Relaxed point defects in Rh3TeGa (P4/nmm)

Each is one defect in a periodic cell, named by the atoms that it adds and removes. Nearby atoms may have rearranged, and its site needn't be the most stable one. Unless it was free, the lattice is the bulk crystal's, which may come from another functional.

One interstitial He atom (Ga4HeRh12Te4), relaxed in r2SCAN with the lattice free:
21
Lattice="-4.1917 -4.1917 0 -8.3835 0 0 20.9587 0 -9.4632" pbc="T T T"
Rh 11.494 -3.086 -9.368
Rh 15.629 -3.086 -9.368
Rh 13.561 -1.019 -9.368
Rh 17.753 -0.962 -9.368
Te 9.37 -3.086 -7.865
Te 13.561 -3.086 -7.817
Rh 3.078 -3.086 -6.195
Rh 7.278 -3.086 -6.195
Rh 5.178 -0.986 -6.195
Rh 9.37 -0.995 -6.195
Ga 3.082 -0.991 -4.815
Ga 7.274 -0.991 -4.815
Ga 0.986 -3.086 -4.587
Ga 5.178 -3.086 -4.558
Rh -1.09 -3.086 -3.212
Rh 3.062 -3.086 -3.212
Rh 0.986 -1.011 -3.212
Rh 5.178 -0.971 -3.212
He -3.205 -3.086 -1.532
Te -5.301 -0.991 -1.5
Te -1.11 -0.991 -1.5
